Relaxed crystal structures

BaSeO3 (R3m), relaxed in r2SCAN:
{"group": "R3m", "cell": {"a": 5.892, "c": 8.365}, "sites": [["Ba", "3a", 0, 0, 0], ["Se", "3a", 0, 0, 0.5116], ["O", "9b", 0.1496, 0.2992, 0.4179]]}

BaSO3 (R3m), relaxed in r2SCAN:
{"group": "R3m", "cell": {"a": 5.509, "c": 9.617}, "sites": [["Ba", "3a", 0, 0, 0], ["S", "3a", 0, 0, 0.5087], ["O", "9b", 0.147, 0.294, 0.4426]]}

BaSeO3 (R3c), relaxed in r2SCAN:
{"group": "R3c", "cell": {"a": 6.25, "c": 14.505}, "sites": [["Ba", "6a", 0, 0, 0], ["Se", "6a", 0, 0, 0.2445], ["O", "18b", 0.9338, 0.7304, 0.1899]]}

BaSeO3 (Cc), relaxed in r2SCAN:
{"group": "Cc", "cell": {"a": 10.17, "b": 6.319, "c": 6.128, "beta": 121.23}, "sites": [["Ba", "4a", 0, 0.2446, 0], ["Se", "4a", 0.2333, 0.2687, 0.7114], ["O", "4a", 0.0433, 0.332, 0.5844], ["O", "4a", 0.2194, 0.0914, 0.4874], ["O", "4a", 0.2999, 0.4852, 0.6293]]}

Ba2WO5 (P4mm), relaxed in r2SCAN:
{"group": "P4mm", "cell": {"a": 6.032, "c": 3.92}, "sites": [["Ba", "2c", 0.5, 0, 0.46], ["W", "1a", 0, 0, -0.05], ["O", "1a", 0, 0, 0.4149], ["O", "4d", 0.2215, 0.2215, 0.895]]}

Ba2WO5 (I4cm), relaxed in r2SCAN:
{"group": "I4cm", "cell": {"a": 8.558, "c": 7.865}, "sites": [["Ba", "8c", 0.2206, 0.7206, 0], ["W", "4a", 0, 0, 0.2386], ["O", "4a", 0, 0, 0.4692], ["O", "16d", 0.019, 0.2198, 0.2085]]}

Ba2MoO5 (I4cm), relaxed in r2SCAN:
{"group": "I4cm", "cell": {"a": 8.49, "c": 7.943}, "sites": [["Ba", "8c", 0.2233, 0.7233, 0], ["Mo", "4a", 0, 0, 0.2414], ["O", "4a", 0, 0, 0.4666], ["O", "16d", 0.0182, 0.22, 0.2056]]}

Ba2WO5 (Pca21), relaxed in r2SCAN:
{"group": "Pca2_1", "cell": {"a": 8.505, "b": 8.643, "c": 7.787}, "sites": [["Ba", "4a", 0.0086, 0.0116, 0], ["Ba", "4a", 0.013, 0.4912, 0.4989], ["W", "4a", 0.2478, 0.7486, 0.7499], ["O", "4a", 0.0307, 0.7428, 0.6899], ["O", "4a", 0.0306, 0.7514, 0.2626], ["O", "4a", 0.2102, 0.7494, 0.9821], ["O", "4a", 0.2448, 0.9677, 0.7226], ["O", "4a", 0.2459, 0.5299, 0.2237]]}

Ba2WO5 (Cmc21), relaxed in r2SCAN:
{"group": "Cmc2_1", "cell": {"a": 8.65, "b": 8.497, "c": 7.782}, "sites": [["Ba", "8b", 0.2516, 0.7475, 0], ["W", "4a", 0, 0.9979, 0.7515], ["O", "4a", 0, 0.9593, 0.984], ["O", "4a", 0, 0.7806, 0.6911], ["O", "4a", 0, 0.7804, 0.2659], ["O", "8b", 0.2188, 0.9998, 0.725]]}

Ba2MoO5 (P212121), relaxed in r2SCAN:
{"group": "P2_12_12_1", "cell": {"a": 7.453, "b": 11.409, "c": 5.807}, "sites": [["Ba", "4a", 0.274, 0.2116, 0.0025], ["Ba", "4a", 0.4373, 0.4157, 0.4962], ["Mo", "4a", 0.4377, 0.0684, 0.5082], ["O", "4a", 0.2587, 0.0012, 0.7176], ["O", "4a", 0.2841, 0.1953, 0.4816], ["O", "4a", 0.5813, 0.1173, 0.7373], ["O", "4a", 0.5722, 0.1142, 0.2555], ["O", "4a", 0.5252, 0.9099, 0.4782]]}
